Relaxed structures from a DFT study of an O vacancy near the interface of amorphous HfO2 on amorphous In3GaZn2O8

They can include metastable forms and reference structures, such as a clean host or a free molecule. Learned potentials proposed many of the starting structures, and made any amorphous part.

A reaction's end (Ga10H2Hf40In30O159Zn20), relaxed in r2SCAN:
261
Lattice="11 0 0 0 11 0 0 0 26.6804" pbc="T T T"
O 8.009 1.017 0.025
H 4.686 10.098 0.226
O 4.368 5.667 0.343
In 1.73 9.252 0.282
Ga 0.868 4.099 0.738
O 3.408 8.118 0.66
O 10.509 5.404 0.894
In 9.704 1.835 1.001
O 0.376 7.824 1.144
H 5.498 0.652 1.159
Zn 5.108 2.181 1.194
Zn 6.898 7.401 1.429
O 7.261 9.667 1.377
O 7.025 5.343 1.452
O 8.849 7.385 1.606
In 9.598 9.403 1.806
O 0.615 2.619 1.908
In 4.929 9.588 1.946
O 0.718 10.259 1.914
Zn 7.133 0.57 2.046
In 1.938 0.986 1.974
O 1.927 5.087 1.991
In 3.662 6.522 2.101
In 8.91 5.272 2.344
Ga 0.738 6.503 2.423
O 9.156 0.38 2.482
O 3.559 2.258 2.453
O 6.416 2.491 2.709
Zn 6.038 4.326 2.726
O 5.37 7.668 2.746
O 9.195 3.208 2.785
O 3.181 10.455 2.906
Zn 3.023 3.871 3.338
O 2.121 7.387 3.298
O 5.838 10.777 3.543
O 4.555 5.135 3.56
O 10.502 5.958 3.668
In 1.567 9.304 3.703
Zn 4.318 0.947 3.812
O 10.274 9.108 3.892
Zn 7.805 2.442 4.041
In 0.007 3.403 4.009
O 7.854 5.625 4.222
O 0.677 1.297 4.267
In 9.94 0.136 4.516
In 5.73 6.694 4.708
In 9.232 7.401 4.665
O 1.846 3.991 4.822
O 7.29 8.149 4.858
O 8.043 0.74 5.021
In 6.66 10.011 5.315
O 3.491 1.359 5.462
O 9.786 3.705 5.648
O 3.813 6.974 5.706
O 7.058 3.134 5.755
O 1.845 9.365 5.764
Ga 8.071 4.697 5.873
In 1.539 1.166 6.228
In 2.609 5.314 6.24
O 4.753 9.74 6.326
O 6.313 5.585 6.371
O 10.658 0.059 6.527
Ga 3.343 8.532 6.547
O 9.89 7.953 6.554
Ga 4.255 0.444 6.88
Zn 5.494 3.627 6.885
In 7.619 1.456 7.028
Zn 0.305 9.194 6.978
O 7.446 10.374 7.225
O 5.546 1.601 7.427
O 3.827 4.279 7.514
O 8.811 5.338 7.471
O 1.007 5.566 7.486
In 10.577 4.005 7.67
O 2.736 0.322 7.892
O 0.86 2.282 7.918
Ga 9.139 7.078 7.949
O 9.096 2.357 8.112
Zn 6.346 6.098 8.187
O 2.836 8.125 8.277
In 10.327 0.603 8.568
O 6.329 4.116 8.815
O 7.534 7.578 8.767
O 0.495 9.778 8.866
Zn 1.462 6.751 8.986
In 7.016 9.687 9.106
O 10.408 7.052 9.294
Zn 5.4 1.323 9.428
Zn 2.133 1.966 9.353
In 2.636 9.828 9.522
In 4.309 4.484 9.572
O 4.961 10.392 9.61
O 7.276 1.23 9.691
O 9.048 10.048 9.739
In 8.018 3.396 9.757
O 10.054 4.271 9.809
O 5.264 6.459 9.836
O 3.98 2.466 9.895
O 2.643 5.667 10.245
Ga 10.508 8.82 10.264
O 10.435 1.216 10.526
O 2.31 0.479 10.74
O 1.334 8.03 10.721
Ga 9.806 5.932 10.79
In 7.008 7.08 11.012
In 3.748 7.223 11.107
In 8.521 0.586 11.242
O 1.651 2.98 11.199
O 8.007 5.279 11.175
O 6.64 9.108 11.184
O 9.165 7.681 11.346
In 10.603 3.05 11.591
O 3.533 9.178 11.621
Ga 5.142 10.144 11.575
O 8.492 2.709 11.766
Zn 0.765 0.402 11.856
In 3.557 1.936 11.939
O 4.052 4.09 12.097
In 2.027 4.807 12.119
O 10.809 9.709 12.089
O 5.432 0.906 12.236
O 10.869 5.262 12.193
O 5.385 6.777 12.545
In 1.342 8.361 12.8
Zn 8.054 4.228 12.905
O 8.072 10.724 13.04
In 9.13 8.818 13.112
O 10.812 1.526 13.158
O 2.578 6.602 13.212
Ga 4.986 5.115 13.267
O 2.599 1.004 13.573
O 5.206 9.867 13.683
O 6.398 4.099 13.792
O 10.707 7.523 13.896
O 1.223 3.941 13.972
Zn 5.868 8.059 13.982
O 7.721 7.714 14.072
Hf 6.364 0.428 14.221
Zn 3.376 10.378 14.339
O 9.195 4.612 14.418
Hf 10.975 5.605 14.392
Zn 9.768 0.727 14.669
Hf 1.173 2.043 14.696
O 2.237 8.777 14.695
O 4.319 5.296 15.008
O 5.194 1.931 15.087
O 8.082 0.412 15.406
Hf 3.139 6.986 15.352
O 0.472 10.949 15.379
Zn 8.289 6.71 15.557
O 10.415 2.427 15.671
O 4.897 7.978 15.667
Hf 5.82 3.888 15.765
O 1.485 5.922 15.851
O 2.455 2.388 16.235
O 5.852 10.767 16.183
O 9.996 5.955 16.276
O 3.105 10.731 16.293
O 7.484 2.788 16.373
Hf 9.243 3.871 16.434
O 6.968 5.433 16.376
Hf 1.354 9.739 16.655
Hf 4.343 1.206 16.849
O 7.644 7.93 17.047
Hf 5.817 8.932 17.196
Hf 7.793 0.903 17.326
O 4.672 3.395 17.346
O 2.523 7.827 17.304
O 10.806 8.286 17.375
O 0.129 4.098 17.602
Hf 0.643 6.414 17.675
O 9.49 10.669 17.666
Hf 2.008 3.304 17.927
O 8.614 4.626 18.232
O 5.95 1.266 18.323
O 9.229 2.055 18.278
Hf 7.073 6.013 18.345
Hf 9.043 8.792 18.333
O 5.305 7.375 18.411
O 4.491 9.891 18.518
O 7.23 10.014 18.51
O 1.288 10.652 18.473
O 3.362 1.87 18.677
O 2.186 5.175 18.718
O 0.884 2.111 19.129
Hf 10.479 0.541 19.245
Hf 3.581 8.126 19.319
Hf 5.247 2.994 19.438
Hf 10.042 3.654 19.443
O 5.971 4.817 19.351
O 10.667 5.847 19.513
O 8.346 7.169 19.489
O 1.458 7.694 19.72
O 9.995 9.465 20.013
Hf 5.912 10.689 20.03
Hf 2.509 0.632 20.07
O 6.81 2.429 20.536
Hf 1.519 5.761 20.639
O 3.614 6.587 20.648
O 4.518 1.004 20.727
O 9.827 1.916 20.739
O 2.732 9.663 20.71
O 8.721 4.46 20.761
O 5.126 9.029 20.901
O 0.65 0.148 21.003
O 0.504 3.967 21.03
O 4.255 3.663 21.107
Hf 9.287 6.318 21.147
Hf 0.708 9.046 21.187
O 7.376 10.674 21.346
O 2.31 1.877 21.704
O 0.092 6.958 21.89
Hf 7.5 3.439 22.035
Hf 0.342 2.12 22.078
O 8.037 7.599 22.084
Hf 4.397 5.46 22.182
O 6.408 5.152 22.371
O 2.26 5.615 22.523
Hf 4.16 2.12 22.628
Hf 3.934 9.062 22.555
Hf 8.23 9.525 22.618
O 1.974 8.522 22.794
O 10.234 9.408 22.807
O 8.833 5.345 23.099
O 4.253 10.968 23.118
O 4.846 7.314 23.23
O 6.182 2.294 23.296
O 8.87 2.585 23.365
O 4.027 4.01 23.58
O 0.592 0.666 23.723
O 0.438 3.242 23.802
Hf 7.212 6.577 23.792
Hf 1.366 6.843 23.824
O 7.223 8.67 24.173
O 8.546 10.896 24.294
O 3.191 1.792 24.507
Hf 9.728 4.198 24.552
Hf 10.492 10.254 24.699
Hf 7.486 1.756 24.807
O 3.723 9.117 24.795
O 10.936 5.902 24.904
O 5.722 5.713 24.963
O 2.822 6.224 25.016
Hf 4.082 0.047 25.195
O 6.061 0.231 25.248
O 0.588 8.507 25.237
Hf 1.184 1.904 25.256
O 8.058 3.564 25.544
O 8.395 6.34 25.474
Hf 3.898 4.288 25.555
Hf 4.468 7.338 25.618
Hf 7.314 9.768 25.992
O 10.898 0.556 26.207
O 5.37 3.114 26.248
O 10.634 3.129 26.199
O 9.31 9.156 26.233
O 2.21 3.486 26.292
Zn 6.738 4.729 26.348
Hf 10.04 7.107 26.351
O 6.166 8.091 26.408
O 2.457 0.308 26.533

A reaction's end (Ga10H2Hf40In30O159Zn20), relaxed in r2SCAN:
261
Lattice="11 0 0 0 11 0 0 0 26.6804" pbc="T T T"
O 5.14 3.144 0.064
H 4.717 10.404 0.165
O 4.338 5.768 0.316
In 1.721 9.322 0.29
Ga 0.849 4.08 0.711
O 3.482 8.294 0.67
O 10.487 5.406 0.889
In 9.671 1.827 0.988
O 0.376 7.843 1.131
Zn 4.885 1.552 1.19
O 6.972 5.397 1.42
O 7.343 9.696 1.392
Zn 6.87 7.54 1.477
O 8.839 7.392 1.616
In 9.656 9.391 1.814
O 0.539 2.664 1.939
Zn 5.696 4.03 1.944
O 1.935 5.087 1.92
O 0.773 10.251 1.972
In 3.672 6.593 2.077
Zn 7.19 0.452 2.23
In 4.785 9.735 2.248
In 8.821 5.282 2.34
Ga 0.719 6.463 2.364
O 9.226 0.369 2.5
In 1.759 1.024 2.482
O 3.473 2.207 2.547
O 6.314 2.246 2.559
O 9.087 3.217 2.781
O 5.339 7.747 2.791
Zn 3.025 3.939 3.304
O 4.646 5.061 3.31
O 2.104 7.325 3.276
O 3.068 10.486 3.327
O 10.512 5.899 3.64
O 5.856 10.804 3.773
Zn 4.41 1.098 3.928
O 10.297 9.094 3.935
In 1.538 9.174 3.869
Zn 7.641 2.454 3.963
In 10.922 3.549 4.001
O 0.625 1.395 4.326
O 7.916 5.654 4.265
In 9.937 0.139 4.568
In 5.773 6.54 4.605
In 9.231 7.378 4.686
O 1.832 3.989 4.805
O 7.271 8.098 4.873
O 8.053 0.748 5.011
In 6.683 9.928 5.46
O 3.512 1.454 5.554
O 7.026 3.109 5.706
O 9.773 3.732 5.698
O 3.867 6.885 5.736
Ga 8.053 4.67 5.88
O 1.862 9.077 5.923
In 1.547 1.335 6.272
In 2.598 5.272 6.26
O 6.284 5.504 6.344
O 10.748 0.069 6.548
O 4.761 9.697 6.464
O 9.858 7.98 6.567
Ga 3.429 8.405 6.671
Ga 4.243 0.425 6.915
Zn 5.461 3.575 6.868
In 7.632 1.472 6.989
Zn 0.299 9.178 7.036
O 7.554 10.385 7.283
O 5.572 1.554 7.447
O 3.793 4.201 7.527
O 8.748 5.362 7.493
O 0.984 5.59 7.479
In 10.534 4.041 7.712
O 2.696 0.359 7.883
O 0.844 2.353 7.964
Ga 9.097 7.111 7.955
O 9.084 2.342 8.126
Zn 6.427 6.039 8.15
O 2.994 8.075 8.486
In 10.316 0.588 8.588
O 6.345 4.042 8.793
O 7.502 7.609 8.765
O 0.52 9.757 8.914
Zn 1.383 6.703 9.022
In 7.031 9.727 9.153
O 10.364 7.048 9.291
Zn 2.087 2.055 9.42
Zn 5.42 1.329 9.455
In 2.635 9.946 9.493
In 4.342 4.441 9.572
O 4.925 10.405 9.622
O 7.286 1.176 9.748
In 8.016 3.362 9.789
O 10.036 4.273 9.828
O 5.33 6.379 9.765
O 9.078 10.046 9.775
O 3.981 2.444 9.914
O 2.669 5.642 10.203
Ga 10.51 8.797 10.303
O 10.455 1.244 10.532
In 3.748 7.365 10.66
O 2.293 0.527 10.766
Ga 9.784 5.937 10.806
O 1.269 7.897 10.763
In 6.982 7.075 11.04
O 1.647 3.022 11.203
O 7.986 5.277 11.176
O 6.576 9.091 11.168
In 8.572 0.59 11.286
O 9.142 7.682 11.356
In 10.612 3.074 11.644
O 3.466 9.158 11.586
Ga 5.092 10.139 11.594
O 8.498 2.713 11.796
Zn 0.759 0.394 11.883
In 3.554 1.958 11.969
O 4.043 4.091 12.095
In 2.041 4.862 12.092
O 10.824 9.695 12.095
O 5.414 0.906 12.239
O 10.866 5.274 12.19
O 5.24 6.821 12.458
In 1.363 8.341 12.808
Zn 8.094 4.262 12.924
O 8.044 10.678 13.033
In 9.125 8.801 13.134
O 10.784 1.51 13.168
Ga 4.983 5.159 13.218
O 2.265 6.489 13.447
O 2.585 0.994 13.574
O 5.17 9.858 13.65
O 6.408 4.162 13.752
O 1.206 3.904 13.943
O 10.679 7.569 13.947
Zn 5.809 8.033 13.932
O 7.666 7.655 14.001
Hf 6.353 0.414 14.2
O 9.26 4.647 14.407
Hf 0.075 5.652 14.399
Zn 3.367 10.375 14.352
Zn 9.77 0.723 14.701
Hf 1.169 2.045 14.695
O 2.247 8.775 14.713
O 4.337 5.313 14.977
O 5.216 1.95 15.051
O 8.07 0.407 15.392
Hf 3.121 6.955 15.378
O 0.467 10.94 15.37
Zn 8.316 6.714 15.506
O 4.885 7.978 15.646
O 10.418 2.418 15.691
Hf 5.844 3.906 15.72
O 1.527 5.835 15.958
O 5.82 10.761 16.138
O 2.471 2.418 16.209
O 7.512 2.805 16.335
O 7.002 5.438 16.347
O 10.029 5.982 16.274
O 3.09 10.763 16.292
Hf 9.267 3.903 16.408
Hf 1.353 9.739 16.639
Hf 4.345 1.235 16.81
O 7.654 7.943 17.007
Hf 5.819 8.933 17.158
Hf 7.807 0.929 17.306
O 4.703 3.415 17.31
O 2.525 7.834 17.311
O 10.813 8.3 17.37
O 0.121 4.1 17.612
O 9.503 10.679 17.641
Hf 0.639 6.431 17.708
Hf 1.999 3.324 17.903
O 8.62 4.624 18.218
O 5.959 1.285 18.28
O 9.221 2.049 18.291
Hf 7.088 6.016 18.313
Hf 9.041 8.805 18.304
O 5.307 7.372 18.375
O 4.499 9.891 18.49
O 7.236 10.032 18.476
O 1.294 10.651 18.461
O 3.364 1.896 18.64
O 2.204 5.165 18.751
O 0.89 2.111 19.107
Hf 10.486 0.538 19.231
O 5.979 4.83 19.329
Hf 3.585 8.125 19.27
Hf 5.248 3.006 19.394
Hf 10.047 3.643 19.434
O 10.67 5.832 19.518
O 8.365 7.17 19.455
O 1.444 7.674 19.693
Hf 2.523 0.634 20.03
O 9.99 9.471 19.999
Hf 5.93 10.703 19.997
O 6.806 2.442 20.511
O 4.539 1.046 20.659
O 9.841 1.904 20.731
Hf 1.525 5.751 20.651
O 3.614 6.66 20.694
O 2.749 9.649 20.658
O 8.728 4.458 20.75
O 5.173 9.031 20.849
O 0.675 0.141 20.985
O 0.503 3.961 21.03
O 4.253 3.698 21.082
Hf 9.299 6.314 21.122
Hf 0.722 9.041 21.153
O 7.383 10.692 21.333
O 2.326 1.889 21.66
O 0.098 6.943 21.882
Hf 7.511 3.434 22.008
O 8.038 7.605 22.038
Hf 0.359 2.107 22.066
Hf 4.408 5.465 22.184
O 6.424 5.141 22.345
O 2.275 5.588 22.53
Hf 3.957 9.002 22.469
Hf 4.173 2.174 22.558
Hf 8.262 9.528 22.579
O 1.99 8.492 22.744
O 10.264 9.397 22.779
O 4.218 10.958 22.951
O 8.842 5.354 23.096
O 4.958 7.287 23.189
O 6.203 2.277 23.283
O 8.912 2.568 23.309
O 4.11 4.03 23.614
O 0.611 0.66 23.708
Hf 7.207 6.601 23.721
O 0.462 3.222 23.79
Hf 1.373 6.841 23.819
O 7.277 8.684 24.155
O 8.596 10.888 24.256
O 3.222 1.838 24.418
Hf 9.775 4.159 24.504
O 3.797 9.08 24.645
Hf 7.555 1.711 24.736
Hf 10.54 10.231 24.678
O 10.934 5.885 24.893
Hf 4.075 0.062 24.961
O 5.756 5.721 24.982
O 2.848 6.26 24.998
O 6.068 0.248 25.202
O 0.607 8.476 25.217
Hf 1.226 1.85 25.274
O 8.04 3.543 25.479
O 8.377 6.372 25.467
Hf 3.933 4.291 25.618
Hf 4.506 7.357 25.584
Hf 7.38 9.811 25.989
O 2.438 0.192 26.221
O 10.891 0.529 26.209
O 10.619 3.101 26.182
O 2.184 3.511 26.228
O 9.343 9.143 26.21
Zn 7.026 4.976 26.257
Hf 10.054 7.106 26.333
O 6.16 8.191 26.408
H 4.614 9.767 26.418
O 8.016 0.972 26.645

A reaction's end (Ga10H2Hf40In30O159Zn20), relaxed in r2SCAN:
261
Lattice="11 0 0 0 11 0 0 0 26.6804" pbc="T T T"
O 7.903 0.982 0.077
H 4.357 1.059 0.262
O 4.371 5.691 0.341
In 1.731 9.193 0.263
H 4.997 10.288 0.419
O 3.463 8.165 0.705
Ga 0.89 4.086 0.756
O 10.534 5.393 0.926
In 9.65 1.868 0.967
Zn 5.038 2.184 1.066
O 0.401 7.786 1.138
O 7.396 9.637 1.444
O 7.03 5.33 1.463
Zn 6.924 7.405 1.466
O 8.876 7.355 1.604
In 9.621 9.403 1.8
In 1.928 0.969 1.91
O 0.594 2.607 1.92
O 0.716 10.23 1.897
O 1.948 5.063 2.018
In 4.862 9.5 1.989
Zn 7.224 0.475 2.134
In 3.665 6.485 2.111
In 8.913 5.274 2.357
Ga 0.742 6.472 2.432
O 9.223 0.408 2.485
O 3.543 2.237 2.472
O 6.398 2.337 2.49
Zn 5.982 4.21 2.57
O 9.145 3.202 2.778
O 5.377 7.618 2.776
O 3.147 10.446 2.909
O 2.129 7.377 3.291
Zn 3.015 3.833 3.38
O 4.595 5.053 3.53
O 5.811 10.772 3.483
O 10.514 5.941 3.688
In 1.54 9.288 3.697
Zn 4.265 0.916 3.807
O 10.266 9.102 3.893
Zn 7.734 2.424 3.962
In 10.992 3.376 4.004
O 7.88 5.637 4.245
O 0.672 1.293 4.285
In 9.935 0.137 4.52
In 5.755 6.624 4.699
In 9.233 7.395 4.675
O 1.825 3.975 4.847
O 7.278 8.132 4.86
O 8.001 0.717 4.959
In 6.637 9.99 5.289
O 3.491 1.365 5.468
O 7.032 3.115 5.67
O 9.778 3.67 5.65
O 3.825 6.944 5.693
O 1.839 9.339 5.754
Ga 8.079 4.664 5.861
In 1.532 1.173 6.233
In 2.598 5.305 6.252
O 4.736 9.742 6.29
O 6.31 5.534 6.379
O 10.642 0.052 6.528
Ga 3.343 8.509 6.524
O 9.89 7.95 6.559
Ga 4.253 0.441 6.881
Zn 5.486 3.616 6.874
In 7.615 1.452 6.972
Zn 0.308 9.189 6.979
O 7.431 10.374 7.199
O 5.552 1.6 7.415
O 3.817 4.261 7.516
O 8.808 5.327 7.457
O 0.996 5.559 7.494
In 10.569 3.994 7.672
O 2.731 0.318 7.886
O 0.845 2.272 7.927
Ga 9.137 7.066 7.946
O 9.07 2.344 8.092
Zn 6.356 6.077 8.19
O 2.835 8.118 8.259
In 10.308 0.593 8.567
O 6.326 4.095 8.809
O 7.529 7.572 8.755
O 0.493 9.774 8.864
Zn 1.461 6.747 8.988
In 7.017 9.691 9.091
O 10.402 7.039 9.294
Zn 5.402 1.321 9.421
Zn 2.124 1.959 9.358
In 2.635 9.818 9.515
In 4.307 4.475 9.571
O 4.958 10.389 9.593
O 7.273 1.208 9.701
O 9.046 10.039 9.73
In 8.009 3.371 9.758
O 10.04 4.254 9.805
O 5.266 6.446 9.835
O 3.977 2.456 9.892
O 2.643 5.662 10.243
Ga 10.505 8.811 10.259
O 10.424 1.211 10.524
O 2.306 0.47 10.737
O 1.333 8.027 10.711
Ga 9.796 5.92 10.786
In 7.006 7.08 11.01
In 3.752 7.212 11.112
In 8.518 0.572 11.25
O 1.646 2.974 11.196
O 7.999 5.271 11.172
O 6.64 9.11 11.169
O 9.16 7.673 11.343
In 10.597 3.043 11.595
O 3.536 9.171 11.607
Ga 5.143 10.141 11.566
O 8.485 2.7 11.77
Zn 0.76 0.397 11.851
In 3.555 1.93 11.937
O 4.052 4.087 12.094
In 2.024 4.801 12.115
O 10.805 9.702 12.081
O 5.429 0.9 12.233
O 10.864 5.253 12.186
O 5.389 6.776 12.546
In 1.344 8.358 12.792
Zn 8.049 4.224 12.905
O 8.07 10.711 13.048
In 9.132 8.809 13.111
O 10.81 1.518 13.158
O 2.582 6.601 13.2
Ga 4.982 5.114 13.266
O 2.6 1.002 13.572
O 5.205 9.864 13.681
O 6.395 4.103 13.797
O 10.71 7.518 13.887
O 1.221 3.937 13.967
Zn 5.867 8.057 13.99
O 7.72 7.709 14.074
Hf 6.359 0.428 14.223
Zn 3.377 10.377 14.339
O 9.195 4.605 14.417
Hf 10.973 5.601 14.387
Zn 9.769 0.725 14.676
Hf 1.174 2.039 14.696
O 2.239 8.777 14.686
O 4.315 5.302 15.006
O 5.195 1.935 15.091
O 8.076 0.432 15.407
Hf 3.137 6.994 15.354
O 0.473 10.947 15.381
Zn 8.286 6.718 15.567
O 10.419 2.429 15.673
O 4.896 7.982 15.677
Hf 5.817 3.898 15.77
O 1.484 5.923 15.844
O 2.453 2.389 16.234
O 5.85 10.77 16.183
O 9.996 5.96 16.269
O 3.106 10.732 16.292
O 7.481 2.803 16.382
Hf 9.247 3.873 16.436
O 6.957 5.449 16.382
Hf 1.357 9.743 16.665
Hf 4.34 1.211 16.85
O 7.644 7.945 17.05
Hf 5.815 8.941 17.205
Hf 7.79 0.917 17.329
O 4.662 3.407 17.347
O 2.513 7.834 17.299
O 10.803 8.293 17.379
O 0.13 4.11 17.601
Hf 0.644 6.421 17.668
O 9.487 10.683 17.668
Hf 2.011 3.315 17.923
O 8.62 4.644 18.23
O 5.945 1.276 18.321
O 9.23 2.072 18.276
Hf 7.074 6.025 18.35
Hf 9.044 8.806 18.34
O 5.308 7.392 18.428
O 4.489 9.908 18.526
O 7.229 10.028 18.522
O 1.288 10.668 18.474
O 3.36 1.88 18.677
O 2.183 5.185 18.716
O 0.884 2.129 19.132
Hf 10.48 0.557 19.244
Hf 3.589 8.149 19.349
Hf 5.242 3.001 19.44
Hf 10.044 3.672 19.445
O 5.979 4.82 19.352
O 10.672 5.868 19.513
O 8.346 7.184 19.493
O 1.472 7.716 19.738
O 10.006 9.481 20.011
Hf 5.91 10.705 20.041
Hf 2.506 0.652 20.078
O 6.811 2.424 20.53
Hf 1.525 5.778 20.641
O 3.62 6.58 20.637
O 4.514 1.024 20.731
O 9.823 1.935 20.738
O 2.725 9.69 20.732
O 8.719 4.481 20.76
O 5.105 9.051 20.917
O 0.645 0.171 21.007
O 0.499 3.987 21.034
O 4.267 3.681 21.115
Hf 9.294 6.338 21.147
Hf 0.708 9.066 21.201
O 7.359 10.68 21.373
O 2.306 1.905 21.704
O 0.098 6.982 21.895
Hf 7.495 3.448 22.022
Hf 0.339 2.132 22.077
O 8.041 7.622 22.086
Hf 4.405 5.49 22.188
O 6.419 5.175 22.372
O 2.267 5.637 22.526
Hf 4.153 2.144 22.637
Hf 3.927 9.114 22.594
Hf 8.22 9.543 22.652
O 1.976 8.553 22.823
O 10.224 9.429 22.812
O 4.229 0.022 23.139
O 8.856 5.37 23.099
O 4.828 7.349 23.229
O 6.18 2.321 23.3
O 8.85 2.61 23.362
O 4.033 4.043 23.583
O 0.588 0.677 23.725
O 0.436 3.25 23.803
Hf 7.243 6.585 23.784
Hf 1.368 6.857 23.832
O 7.255 8.657 24.22
O 8.554 10.917 24.316
O 3.182 1.838 24.523
Hf 9.731 4.203 24.556
Hf 10.493 10.264 24.71
Hf 7.463 1.76 24.809
O 3.776 9.159 24.849
O 10.947 5.901 24.915
O 5.745 5.775 24.956
O 2.83 6.263 25.035
Hf 4.077 0.126 25.248
O 6.081 0.198 25.174
O 0.577 8.493 25.233
Hf 1.166 1.915 25.257
O 8.402 6.273 25.495
O 8.13 3.513 25.612
Hf 3.912 4.309 25.557
Hf 4.499 7.364 25.613
Hf 7.311 9.79 26.04
O 10.8 0.612 26.196
O 5.474 3.239 26.19
O 10.666 3.159 26.205
O 9.315 9.137 26.225
O 2.245 3.468 26.325
Zn 6.822 4.787 26.311
O 2.314 0.204 26.444
Hf 10.044 7.096 26.361
O 6.166 8.123 26.475
